Relaxed structures from a DFT study of CHCHCHCC adsorbed on Ru(10-11)

They can include metastable forms and reference structures, such as a clean host or a free molecule. Learned potentials proposed many of the starting structures, and made any amorphous part.

A slab (C5H3Ru56), relaxed in rev-vdW-DF2 with the first 28 atoms held:
64
Lattice="9.7555 0 0 -4.8777 9.4871 0 0 0 22.5" pbc="T T F"
Ru 3.493 0 6
Ru 8.371 1.355 6
Ru 3.493 2.711 6
Ru -1.385 4.066 6
Ru 3.493 5.421 6
Ru -1.385 6.777 6
Ru 3.493 8.132 6
Ru 0.866 0 6.343
Ru 5.743 1.355 6.343
Ru 0.866 2.711 6.343
Ru 5.744 4.066 6.343
Ru 0.866 5.421 6.343
Ru 5.744 6.777 6.343
Ru 0.866 8.132 6.343
Ru 7.241 0 8.058
Ru 2.363 1.355 8.058
Ru 7.241 2.711 8.058
Ru 2.363 4.066 8.058
Ru -2.515 5.421 8.058
Ru 2.363 6.777 8.058
Ru -2.515 8.132 8.058
Ru 4.614 0 8.401
Ru -0.264 1.355 8.401
Ru 4.614 2.711 8.401
Ru -0.264 4.066 8.401
Ru 4.614 5.421 8.401
Ru -0.264 6.777 8.401
Ru 4.614 8.132 8.401
Ru 1.231 0.01 10.131
Ru 6.089 1.352 10.119
Ru 6.113 4.06 10.124
Ru 1.216 5.436 10.146
Ru 6.111 6.772 10.145
Ru 1.215 8.147 10.102
Ru 1.229 2.717 10.152
Ru 8.354 0.021 10.528
Ru 3.471 1.371 10.475
Ru 8.359 2.698 10.5
Ru 3.47 4.087 10.492
Ru -1.406 5.423 10.476
Ru 3.469 6.797 10.468
Ru -1.414 8.143 10.467
Ru 4.996 0.013 12.127
Ru 5.043 2.7 12.136
Ru 0.152 4.097 12.132
Ru 0.141 6.787 12.125
Ru 0.13 1.372 12.228
Ru 5.014 5.427 12.209
Ru 5.042 8.159 12.207
Ru 2.377 0.015 12.43
Ru 2.38 2.712 12.429
Ru 7.203 4.114 12.413
Ru -2.47 6.785 12.43
Ru 2.369 5.373 12.497
Ru 2.296 8.135 12.508
Ru 7.21 1.402 12.57
C 3.787 6.607 13.361
C 3.933 7.893 13.89
C 8.882 1.591 13.977
H -0.752 2.559 14.487
C 7.977 0.706 14.628
C 3.019 8.746 14.567
H 2.332 8.282 15.285
H 7.367 1.141 15.431

A slab (C5H3Ru56), relaxed in rev-vdW-DF2 with the first 28 atoms held:
64
Lattice="9.7555 0 0 -4.8777 9.4871 0 0 0 22.5" pbc="T T F"
Ru 3.493 0 6
Ru 8.371 1.355 6
Ru 3.493 2.711 6
Ru -1.385 4.066 6
Ru 3.493 5.421 6
Ru -1.385 6.777 6
Ru 3.493 8.132 6
Ru 0.866 0 6.343
Ru 5.743 1.355 6.343
Ru 0.866 2.711 6.343
Ru 5.744 4.066 6.343
Ru 0.866 5.421 6.343
Ru 5.744 6.777 6.343
Ru 0.866 8.132 6.343
Ru 7.241 0 8.058
Ru 2.363 1.355 8.058
Ru 7.241 2.711 8.058
Ru 2.363 4.066 8.058
Ru -2.515 5.421 8.058
Ru 2.363 6.777 8.058
Ru -2.515 8.132 8.058
Ru 4.614 0 8.401
Ru -0.264 1.355 8.401
Ru 4.614 2.711 8.401
Ru -0.264 4.066 8.401
Ru 4.614 5.421 8.401
Ru -0.264 6.777 8.401
Ru 4.614 8.132 8.401
Ru 1.23 -0.001 10.136
Ru 6.124 1.374 10.136
Ru 1.226 5.427 10.134
Ru 6.085 6.786 10.138
Ru 1.205 2.708 10.16
Ru 6.089 4.073 10.154
Ru 1.248 8.137 10.155
Ru -1.402 8.134 10.448
Ru 8.346 0.008 10.484
Ru 3.479 1.359 10.474
Ru 8.35 2.727 10.485
Ru 3.461 4.073 10.487
Ru -1.404 5.434 10.487
Ru 3.465 6.781 10.491
Ru 5.034 0.009 12.122
Ru 0.145 1.37 12.134
Ru 5.018 2.716 12.135
Ru 0.125 4.06 12.139
Ru 5.01 5.438 12.147
Ru 5.027 8.124 12.128
Ru 0.127 6.787 12.165
Ru 2.347 2.705 12.424
Ru 7.211 4.08 12.43
Ru 2.353 5.378 12.42
Ru 2.353 0.018 12.465
Ru 7.228 1.454 12.53
Ru -2.526 6.766 12.504
Ru 2.469 8.08 12.599
C -1.185 8.102 13.354
C 0.078 8.405 13.828
C 7.838 0.206 14.017
H 8.854 0.474 14.367
C 1.162 7.967 14.627
C 2.419 8.623 14.788
H 1.007 7.069 15.238
H 3.08 8.161 15.53

A slab (C5H3Ru56), relaxed in rev-vdW-DF2 with the first 28 atoms held:
64
Lattice="9.7555 0 0 -4.8777 9.4871 0 0 0 22.5" pbc="T T F"
Ru 3.493 0 6
Ru 8.371 1.355 6
Ru 3.493 2.711 6
Ru -1.385 4.066 6
Ru 3.493 5.421 6
Ru -1.385 6.777 6
Ru 3.493 8.132 6
Ru 0.866 0 6.343
Ru 5.743 1.355 6.343
Ru 0.866 2.711 6.343
Ru 5.744 4.066 6.343
Ru 0.866 5.421 6.343
Ru 5.744 6.777 6.343
Ru 0.866 8.132 6.343
Ru 7.241 0 8.058
Ru 2.363 1.355 8.058
Ru 7.241 2.711 8.058
Ru 2.363 4.066 8.058
Ru -2.515 5.421 8.058
Ru 2.363 6.777 8.058
Ru -2.515 8.132 8.058
Ru 4.614 0 8.401
Ru -0.264 1.355 8.401
Ru 4.614 2.711 8.401
Ru -0.264 4.066 8.401
Ru 4.614 5.421 8.401
Ru -0.264 6.777 8.401
Ru 4.614 8.132 8.401
Ru 1.232 0.001 10.143
Ru 6.096 1.363 10.117
Ru 6.093 4.055 10.124
Ru 1.226 5.434 10.145
Ru 6.078 6.781 10.149
Ru 1.245 2.714 10.157
Ru 1.214 8.144 10.154
Ru 8.351 0.004 10.499
Ru 3.487 1.329 10.461
Ru -1.395 2.713 10.478
Ru 3.471 4.079 10.475
Ru -1.409 5.419 10.473
Ru 3.458 6.779 10.501
Ru -1.418 8.136 10.484
Ru 5.044 0.033 12.143
Ru 5.015 2.694 12.125
Ru 4.993 5.422 12.144
Ru 0.113 6.813 12.139
Ru 5.018 8.115 12.136
Ru 0.174 1.317 12.17
Ru 0.16 4.093 12.217
Ru -2.543 6.777 12.413
Ru 2.337 8.118 12.423
Ru -2.475 9.441 12.426
Ru 2.424 2.679 12.528
Ru 7.191 4.178 12.457
Ru 2.36 5.467 12.473
Ru 7.256 1.281 12.591
C -1.247 2.993 13.277
C 8.799 1.821 13.947
C 1.314 3.872 13.907
C 0.377 1.515 14.39
C 1.403 2.576 14.527
H 1.746 4.726 14.496
H 0.561 0.585 14.933
H 2.116 2.441 15.35

A slab (C5H3Ru56), relaxed in rev-vdW-DF2 with the first 28 atoms held:
64
Lattice="9.7555 0 0 -4.8777 9.4871 0 0 0 22.5" pbc="T T F"
Ru 3.493 0 6
Ru 8.371 1.355 6
Ru 3.493 2.711 6
Ru -1.385 4.066 6
Ru 3.493 5.421 6
Ru -1.385 6.777 6
Ru 3.493 8.132 6
Ru 0.866 0 6.343
Ru 5.743 1.355 6.343
Ru 0.866 2.711 6.343
Ru 5.744 4.066 6.343
Ru 0.866 5.421 6.343
Ru 5.744 6.777 6.343
Ru 0.866 8.132 6.343
Ru 7.241 0 8.058
Ru 2.363 1.355 8.058
Ru 7.241 2.711 8.058
Ru 2.363 4.066 8.058
Ru -2.515 5.421 8.058
Ru 2.363 6.777 8.058
Ru -2.515 8.132 8.058
Ru 4.614 0 8.401
Ru -0.264 1.355 8.401
Ru 4.614 2.711 8.401
Ru -0.264 4.066 8.401
Ru 4.614 5.421 8.401
Ru -0.264 6.777 8.401
Ru 4.614 8.132 8.401
Ru 6.073 1.373 10.088
Ru 6.088 4.06 10.086
Ru 6.093 6.773 10.143
Ru 1.233 8.151 10.123
Ru 1.216 0.01 10.166
Ru 1.223 2.712 10.159
Ru 1.226 5.436 10.16
Ru 8.345 0.023 10.506
Ru 3.464 1.354 10.475
Ru 8.351 2.69 10.528
Ru 3.461 4.067 10.467
Ru -1.414 5.415 10.47
Ru 3.475 6.783 10.483
Ru -1.409 8.123 10.494
Ru 5.049 0.027 12.131
Ru 5.05 2.71 12.132
Ru 5.032 5.41 12.124
Ru 5.024 8.109 12.144
Ru 0.183 4.058 12.195
Ru 0.135 6.789 12.213
Ru 0.159 1.343 12.255
Ru 2.439 2.701 12.435
Ru 2.421 5.445 12.433
Ru 2.326 8.105 12.415
Ru -2.49 9.48 12.428
Ru 7.184 4.043 12.521
Ru -2.512 6.838 12.493
Ru 7.216 1.358 12.553
C -1.123 5.63 13.368
C -1.101 4.335 13.889
C 8.645 1.178 13.995
C -0.046 3.515 14.38
H 8.618 0.215 14.53
C -0.1 2.063 14.463
H 0.726 3.999 14.99
H 0.631 1.637 15.163
